Relaxed structures from a DFT study of interstitial Ta at the 90° Shockley partial in Si (Fd-3m)

They can include metastable forms and reference structures, such as a clean host or a free molecule. Learned potentials proposed many of the starting structures, and made any amorphous part.

The defect in the dipole's cell (Si576Ta, charge +2, net moment 3 μB), relaxed in r2SCAN:
577
Lattice="18.8602 -18.9094 0.0129 21.0645 18.9094 -0.0214 0 0 15.3992" pbc="T T T"
Si 19.641 -16.149 0.018
Si 21.829 -15.349 0.019
Si 15.072 -12.993 0.014
Si 21.736 -12.992 0.014
Si 17.293 -12.201 0.017
Si 23.921 -12.164 0.012
Si 10.55 -9.863 0.017
Si 17.26 -9.836 0.013
Si 23.894 -9.823 0.008
Si 19.485 -9.052 0.012
Si 19.513 -6.692 0.012
Si 8.261 -5.884 0.01
Si 15.069 -5.896 0.006
Si 21.739 -5.899 0.005
Si 28.33 -5.913 0.014
Si 28.377 -3.576 0.011
Si 15.166 -3.53 0.005
Si 21.846 -3.541 0.008
Si 3.684 -2.757 0.019
Si 17.439 -2.756 0.005
Si 24.079 -2.747 -0.004
Si 17.737 -0.407 0.013
Si 1.085 0.398 0.029
Si 19.974 0.399 -0.005
Si 20.259 2.748 0.006
Si 34.018 2.712 0.012
Si 7.338 2.788 0.001
Si 13.744 2.891 0.017
Si 29.331 3.434 0.044
Si 22.508 3.545 0.005
Si 15.953 3.6 0.007
Si 36.229 3.552 0.003
Si 29.363 5.832 0.022
Si 16.02 5.934 0.008
Si 22.619 5.903 0.004
Si 31.61 6.645 -0.001
Si 18.229 6.707 0.003
Si 24.862 6.68 0.007
Si 24.895 9.046 0.003
Si 11.636 9.057 -0.011
Si 18.255 9.053 0.004
Si 13.849 9.79 0.025
Si 20.462 9.848 -0.002
Si 27.13 9.828 0.014
Si 20.43 12.203 -0.006
Si 27.105 12.204 0.001
Si 16.062 12.952 -0.015
Si 22.637 12.996 -0.006
Si 22.541 15.354 -0.009
Si 18.12 16.14 -0.015
Si 30.585 -2.846 0.125
Si 3.35 -0.398 0.081
Si 7.63 0.425 0.072
Si 13.348 0.61 0.263
Si 31.143 -0.61 0.659
Si 11.134 0.613 1.254
Si 33.35 -0.599 1.656
Si 11.719 -3.425 1.806
Si 10.577 2.863 1.76
Si 16.326 -16.143 1.941
Si 18.527 -15.343 1.944
Si 18.422 -12.987 1.939
Si 25.021 -12.962 1.923
Si 13.898 -12.253 1.938
Si 20.629 -12.199 1.937
Si 13.892 -9.861 1.93
Si 20.593 -9.843 1.934
Si 27.182 -9.826 1.902
Si 16.132 -9.062 1.94
Si 29.406 -9.109 1.937
Si 9.432 -9.041 1.943
Si 22.802 -9.045 1.933
Si 29.381 -6.789 1.909
Si 16.164 -6.686 1.942
Si 22.818 -6.695 1.931
Si 9.436 -6.636 1.93
Si 31.674 -6.069 1.913
Si 18.41 -5.907 1.938
Si 25.031 -5.898 1.904
Si 11.687 -5.824 1.869
Si 4.836 -3.535 1.948
Si 18.514 -3.543 1.941
Si 25.129 -3.548 1.927
Si 33.792 -2.883 1.924
Si 27.343 -2.764 1.922
Si 14.056 -2.702 1.908
Si 20.764 -2.75 1.93
Si 21.041 -0.398 1.913
Si 27.602 -0.409 1.88
Si 23.311 0.394 1.862
Si 37.715 0.407 1.913
Si 23.618 2.743 1.919
Si 4.075 2.76 1.934
Si 16.968 2.753 1.937
Si 32.738 3.389 1.929
Si 19.193 3.545 1.933
Si 25.911 3.494 1.914
Si 6.227 3.605 1.905
Si 12.711 3.723 1.922
Si 32.722 5.805 1.92
Si 19.3 5.899 1.929
Si 25.988 5.871 1.921
Si 12.736 6.031 1.931
Si 14.952 6.726 1.934
Si 21.523 6.697 1.928
Si 8.342 6.76 1.863
Si 28.268 9.03 1.938
Si 14.968 9.053 1.944
Si 21.56 9.056 1.926
Si 17.163 9.842 1.93
Si 23.784 9.846 1.926
Si 17.136 12.183 1.927
Si 23.76 12.211 1.923
Si 19.324 12.991 1.922
Si 25.983 13.008 1.926
Si 19.221 15.34 1.911
Si 21.405 16.145 1.914
Si 21.085 18.503 1.925
Si 31.607 -3.626 2.048
Si 7.059 -2.707 1.956
Si 14.529 -0.375 2.01
Si 4.481 0.413 2
Si 16.746 0.399 1.961
Si 30.39 2.652 2.029
Si 28.25 6.63 1.96
Si 6.793 -0.341 2.107
Si 29.803 0.344 2.311
Si 11.233 -0.344 3.462
Si 34.26 0.34 3.675
Si 9.467 3.676 3.695
Si 26.084 -9.106 3.842
Si 12.776 -9.031 3.847
Si 12.791 -6.631 3.825
Si 28.268 -3.695 3.846
Si 24.066 -2.753 3.848
Si 10.659 -2.65 3.754
Si 24.282 -0.399 3.824
Si 36.574 -0.412 3.783
Si 1.106 0.405 3.845
Si 26.498 0.381 3.772
Si 33.989 2.708 3.827
Si 13.686 2.779 3.828
Si 22.522 3.542 3.845
Si 36.214 3.534 3.836
Si 22.63 5.905 3.847
Si 9.447 6.001 3.765
Si 24.876 6.685 3.844
Si 24.912 9.06 3.845
Si 20.423 12.192 3.848
Si 27.148 12.252 3.847
Si 22.628 12.986 3.846
Si 22.524 15.342 3.84
Si 18.129 16.153 3.837
Si 19.647 -16.146 3.869
Si 21.833 -15.345 3.87
Si 15.064 -13.009 3.858
Si 21.729 -12.995 3.863
Si 17.288 -12.213 3.862
Si 23.923 -12.204 3.859
Si 10.548 -9.869 3.863
Si 23.874 -9.862 3.857
Si 17.26 -9.849 3.859
Si 19.486 -9.061 3.859
Si 25.981 -6.781 3.856
Si 19.515 -6.701 3.858
Si 28.171 -6.07 3.867
Si 15.053 -5.87 3.864
Si 21.739 -5.903 3.857
Si 8.324 -5.804 3.864
Ta 30.505 -5.234 3.924
Si 34.84 -3.603 3.878
Si 15.125 -3.493 3.87
Si 21.842 -3.548 3.852
Si 8.311 -3.389 3.854
Si 3.659 -2.766 3.864
Si 17.418 -2.743 3.867
Si 3.337 -0.406 3.87
Si 17.721 -0.394 3.922
Si 13.43 0.422 3.901
Si 19.991 0.397 3.872
Si 20.272 2.748 3.855
Si 26.982 2.707 3.877
Si 7.293 2.89 3.857
Si 15.902 3.548 3.857
Si 29.357 5.825 3.915
Si 15.997 5.899 3.859
Si 31.609 6.636 3.854
Si 18.211 6.683 3.853
Si 11.642 6.757 3.853
Si 18.247 9.033 3.85
Si 11.639 9.077 3.86
Si 13.856 9.783 3.875
Si 20.452 9.837 3.851
Si 27.152 9.86 3.855
Si 13.903 12.1 3.912
Si 16.053 12.971 3.863
Si 30.481 -2.733 3.999
Si 29.321 3.424 3.976
Si 7.703 0.6 4.123
Si 29.857 -0.528 4.568
Si 9.907 0.604 5.124
Si 27.649 -0.597 5.542
Si 10.444 2.847 5.628
Si 11.709 -3.435 5.739
Si 33.421 -0.421 5.711
Si 37.702 0.399 5.704
Si 8.354 6.735 5.717
Si 21.106 18.511 5.742
Si 16.301 -16.152 5.786
Si 18.51 -15.355 5.792
Si 18.411 -12.997 5.79
Si 25.018 -12.95 5.798
Si 13.941 -12.206 5.783
Si 20.621 -12.209 5.79
Si 20.582 -9.854 5.787
Si 13.914 -9.83 5.77
Si 27.186 -9.842 5.77
Si 22.791 -9.063 5.784
Si 29.399 -9.096 5.793
Si 9.43 -9.047 5.789
Si 16.149 -9.048 5.782
Si 16.178 -6.681 5.778
Si 22.798 -6.717 5.788
Si 9.434 -6.646 5.786
Si 18.422 -5.905 5.782
Si 25.005 -5.933 5.807
Si 11.681 -5.832 5.763
Si 4.821 -3.552 5.78
Si 25.079 -3.6 5.778
Si 18.528 -3.547 5.779
Si 27.29 -2.886 5.786
Si 33.732 -2.782 5.774
Si 7.029 -2.71 5.771
Si 14.016 -2.696 5.818
Si 20.777 -2.749 5.78
Si 21.058 -0.4 5.791
Si 4.319 0.406 5.822
Si 16.587 0.405 5.846
Si 23.295 0.408 5.774
Si 16.955 2.747 5.785
Si 4.077 2.77 5.783
Si 23.597 2.756 5.781
Si 19.189 3.538 5.777
Si 25.87 3.532 5.781
Si 32.862 3.511 5.785
Si 6.235 3.625 5.801
Si 12.658 3.577 5.755
Si 12.705 5.922 5.765
Si 19.298 5.896 5.777
Si 25.972 5.897 5.779
Si 32.784 5.885 5.775
Si 14.918 6.683 5.784
Si 21.525 6.688 5.774
Si 28.228 6.665 5.81
Si 14.95 9.023 5.799
Si 21.56 9.047 5.774
Si 28.259 9.05 5.787
Si 17.154 9.81 5.775
Si 23.784 9.834 5.772
Si 17.139 12.15 5.773
Si 23.755 12.198 5.768
Si 19.32 12.99 5.771
Si 25.975 12.993 5.77
Si 19.225 15.346 5.766
Si 21.412 16.149 5.767
Si 29.36 -6.783 5.865
Si 31.612 -3.656 5.915
Si 6.527 -0.376 5.883
Si 14.264 -0.336 5.947
Si 30.633 2.692 5.889
Si 31.658 -6.058 5.956
Si 31.246 0.386 6.197
Si 9.813 -0.376 7.309
Si 10.409 -2.683 7.596
Si 24.436 -0.406 7.645
Si 26.752 0.348 7.559
Si 34.523 0.377 7.603
Si 9.463 3.668 7.588
Si 9.438 5.99 7.645
Si 19.641 -16.149 7.718
Si 21.829 -15.349 7.719
Si 15.071 -12.994 7.714
Si 21.735 -12.993 7.715
Si 17.293 -12.201 7.717
Si 23.92 -12.166 7.714
Si 10.55 -9.863 7.716
Si 17.26 -9.837 7.713
Si 23.892 -9.825 7.712
Si 12.785 -9.052 7.698
Si 19.485 -9.053 7.713
Si 26.101 -9.045 7.693
Si 12.814 -6.666 7.675
Si 19.511 -6.693 7.713
Si 26.115 -6.708 7.715
Si 8.261 -5.884 7.71
Si 15.069 -5.896 7.706
Si 21.737 -5.9 7.715
Si 28.377 -3.579 7.739
Si 34.817 -3.625 7.687
Si 8.186 -3.511 7.698
Si 15.166 -3.53 7.704
Si 21.846 -3.542 7.709
Si 3.684 -2.757 7.719
Si 17.44 -2.756 7.705
Si 24.08 -2.748 7.705
Si 17.736 -0.407 7.713
Si 36.731 -0.407 7.662
Si 1.084 0.398 7.729
Si 19.974 0.399 7.696
Si 20.259 2.748 7.706
Si 27.019 2.705 7.67
Si 34.018 2.711 7.714
Si 7.338 2.786 7.702
Si 13.744 2.891 7.717
Si 29.329 3.436 7.749
Si 22.508 3.545 7.706
Si 15.953 3.6 7.707
Si 36.228 3.552 7.704
Si 29.362 5.834 7.722
Si 16.02 5.935 7.71
Si 22.619 5.903 7.704
Si 31.61 6.645 7.699
Si 11.644 6.727 7.685
Si 18.229 6.707 7.703
Si 24.862 6.68 7.707
Si 11.639 9.049 7.7
Si 24.895 9.046 7.703
Si 18.255 9.053 7.706
Si 13.85 9.788 7.725
Si 20.461 9.848 7.698
Si 27.13 9.828 7.714
Si 20.43 12.203 7.697
Si 27.106 12.204 7.701
Si 16.054 12.952 7.687
Si 22.638 12.996 7.695
Si 22.541 15.354 7.692
Si 18.115 16.139 7.687
Si 28.321 -5.918 7.758
Si 3.35 -0.399 7.781
Si 7.629 0.425 7.771
Si 30.584 -2.848 7.856
Si 13.882 12.119 7.85
Si 13.348 0.61 7.963
Si 31.141 -0.604 8.371
Si 11.134 0.613 8.954
Si 33.346 -0.6 9.363
Si 11.719 -3.425 9.505
Si 10.577 2.863 9.461
Si 16.326 -16.143 9.641
Si 18.527 -15.343 9.644
Si 18.422 -12.988 9.639
Si 25.021 -12.964 9.624
Si 13.898 -12.253 9.638
Si 20.629 -12.199 9.638
Si 13.892 -9.861 9.63
Si 20.594 -9.843 9.634
Si 27.181 -9.828 9.612
Si 16.132 -9.062 9.64
Si 29.397 -9.103 9.631
Si 9.432 -9.041 9.643
Si 22.801 -9.044 9.637
Si 29.393 -6.786 9.65
Si 16.164 -6.686 9.642
Si 22.826 -6.694 9.636
Si 9.436 -6.636 9.63
Si 18.41 -5.907 9.639
Si 25.038 -5.907 9.635
Si 11.687 -5.824 9.569
Si 25.134 -3.556 9.629
Si 4.836 -3.535 9.648
Si 18.515 -3.544 9.64
Si 33.753 -2.89 9.627
Si 14.056 -2.702 9.608
Si 20.765 -2.75 9.631
Si 21.039 -0.399 9.615
Si 27.606 -0.421 9.589
Si 23.308 0.395 9.569
Si 37.713 0.407 9.614
Si 23.618 2.743 9.619
Si 4.074 2.759 9.634
Si 16.967 2.753 9.637
Si 32.735 3.389 9.63
Si 19.193 3.545 9.633
Si 25.91 3.497 9.619
Si 6.225 3.604 9.606
Si 12.711 3.724 9.622
Si 32.721 5.805 9.62
Si 19.3 5.9 9.629
Si 25.988 5.872 9.622
Si 12.735 6.031 9.634
Si 14.951 6.727 9.635
Si 21.523 6.697 9.628
Si 8.339 6.76 9.564
Si 28.268 9.03 9.638
Si 21.559 9.056 9.626
Si 17.158 9.845 9.628
Si 23.783 9.846 9.625
Si 17.131 12.187 9.634
Si 23.76 12.21 9.623
Si 19.321 12.992 9.622
Si 25.983 13.008 9.626
Si 19.217 15.341 9.613
Si 21.402 16.145 9.614
Si 21.084 18.503 9.625
Si 31.575 -5.999 9.745
Si 27.347 -2.777 9.662
Si 7.059 -2.707 9.656
Si 14.528 -0.374 9.71
Si 4.48 0.413 9.7
Si 16.746 0.4 9.661
Si 30.386 2.651 9.73
Si 28.25 6.631 9.66
Si 14.963 9.054 9.653
Si 31.58 -3.677 9.785
Si 6.793 -0.341 9.807
Si 29.803 0.346 10.023
Si 11.233 -0.344 11.162
Si 34.257 0.343 11.378
Si 9.467 3.678 11.395
Si 26.083 -9.073 11.541
Si 12.776 -9.031 11.547
Si 12.791 -6.631 11.525
Si 24.068 -2.755 11.548
Si 10.659 -2.65 11.454
Si 24.29 -0.402 11.525
Si 36.569 -0.414 11.483
Si 1.106 0.406 11.545
Si 26.506 0.378 11.478
Si 33.988 2.709 11.527
Si 13.685 2.78 11.529
Si 22.521 3.542 11.545
Si 36.212 3.535 11.535
Si 22.63 5.905 11.547
Si 9.448 6.002 11.465
Si 24.876 6.686 11.544
Si 18.243 9.035 11.549
Si 24.912 9.061 11.545
Si 20.422 12.192 11.546
Si 27.149 12.252 11.546
Si 22.628 12.986 11.545
Si 22.523 15.342 11.539
Si 18.116 16.15 11.535
Si 19.647 -16.146 11.568
Si 21.833 -15.343 11.57
Si 15.065 -13.009 11.558
Si 21.732 -12.993 11.563
Si 17.288 -12.213 11.561
Si 23.924 -12.198 11.558
Si 10.548 -9.87 11.563
Si 23.885 -9.855 11.557
Si 17.261 -9.848 11.559
Si 19.486 -9.061 11.559
Si 19.517 -6.702 11.558
Si 26.085 -6.746 11.553
Si 28.296 -6.037 11.562
Si 15.052 -5.87 11.564
Si 21.74 -5.904 11.558
Si 8.324 -5.804 11.564
Si 28.329 -3.731 11.559
Si 34.826 -3.607 11.576
Si 15.126 -3.493 11.57
Si 21.843 -3.549 11.552
Si 8.311 -3.389 11.554
Si 3.659 -2.767 11.563
Si 17.419 -2.743 11.566
Si 3.336 -0.407 11.57
Si 17.72 -0.394 11.622
Si 13.429 0.423 11.602
Si 19.99 0.397 11.573
Si 20.272 2.748 11.555
Si 26.984 2.704 11.577
Si 7.293 2.89 11.557
Si 15.902 3.548 11.558
Si 29.357 5.823 11.615
Si 15.997 5.9 11.559
Si 31.608 6.636 11.554
Si 18.21 6.685 11.552
Si 11.64 6.766 11.553
Si 11.636 9.086 11.561
Si 13.853 9.809 11.576
Si 20.45 9.837 11.551
Si 27.152 9.86 11.555
Si 13.853 12.131 11.607
Si 16.026 12.961 11.561
Si 30.459 -2.86 11.715
Si 29.321 3.424 11.678
Si 7.703 0.6 11.823
Si 29.905 -0.611 12.23
Si 9.907 0.604 12.823
Si 27.691 -0.607 13.221
Si 10.444 2.848 13.328
Si 11.709 -3.435 13.439
Si 33.416 -0.424 13.411
Si 37.702 0.399 13.402
Si 8.354 6.742 13.414
Si 21.106 18.511 13.441
Si 16.301 -16.152 13.485
Si 18.509 -15.355 13.492
Si 18.412 -12.997 13.49
Si 25.02 -12.948 13.496
Si 13.941 -12.205 13.483
Si 20.621 -12.209 13.489
Si 20.584 -9.854 13.487
Si 13.914 -9.83 13.47
Si 27.189 -9.835 13.459
Si 22.791 -9.061 13.48
Si 29.393 -9.07 13.494
Si 9.43 -9.047 13.489
Si 16.149 -9.048 13.481
Si 16.178 -6.681 13.478
Si 22.811 -6.716 13.483
Si 29.389 -6.75 13.503
Si 9.434 -6.646 13.485
Si 31.584 -5.989 13.513
Si 18.421 -5.905 13.481
Si 25.02 -5.941 13.475
Si 11.681 -5.832 13.463
Si 4.821 -3.552 13.479
Si 25.082 -3.607 13.476
Si 18.529 -3.547 13.479
Si 27.288 -2.888 13.454
Si 33.711 -2.785 13.476
Si 7.029 -2.71 13.47
Si 14.016 -2.697 13.518
Si 20.777 -2.749 13.478
Si 21.06 -0.4 13.49
Si 4.319 0.407 13.521
Si 16.586 0.405 13.545
Si 23.297 0.407 13.471
Si 16.955 2.746 13.484
Si 4.078 2.771 13.482
Si 23.599 2.756 13.48
Si 19.189 3.538 13.476
Si 25.871 3.532 13.479
Si 32.859 3.511 13.484
Si 6.235 3.627 13.501
Si 12.657 3.58 13.455
Si 12.702 5.925 13.463
Si 19.298 5.897 13.476
Si 25.973 5.897 13.479
Si 32.784 5.884 13.474
Si 14.916 6.685 13.484
Si 21.525 6.688 13.473
Si 28.229 6.664 13.509
Si 14.945 9.025 13.49
Si 21.559 9.048 13.473
Si 28.26 9.05 13.487
Si 17.15 9.812 13.476
Si 23.784 9.834 13.472
Si 17.138 12.153 13.461
Si 23.755 12.199 13.467
Si 19.319 12.991 13.468
Si 25.975 12.993 13.47
Si 19.224 15.346 13.461
Si 21.411 16.149 13.464
Si 31.588 -3.67 13.577
Si 6.527 -0.376 13.583
Si 14.264 -0.336 13.647
Si 30.635 2.684 13.587
Si 31.232 0.377 13.871
Si 9.813 -0.376 15.009
Si 26.768 0.343 15.231
Si 10.408 -2.683 15.296
Si 24.447 -0.405 15.338
Si 34.525 0.378 15.295
Si 9.463 3.67 15.287
Si 9.439 5.992 15.34
Si 12.785 -9.052 15.397
Si 26.102 -9.043 15.382
Si 12.813 -6.667 15.375
Si 26.122 -6.705 15.396
Si 34.824 -3.626 15.369
Si 8.185 -3.511 15.398
Si 36.733 -0.406 15.36
Si 27.022 2.701 15.365
Si 11.643 6.733 15.385
Si 13.886 12.123 15.357
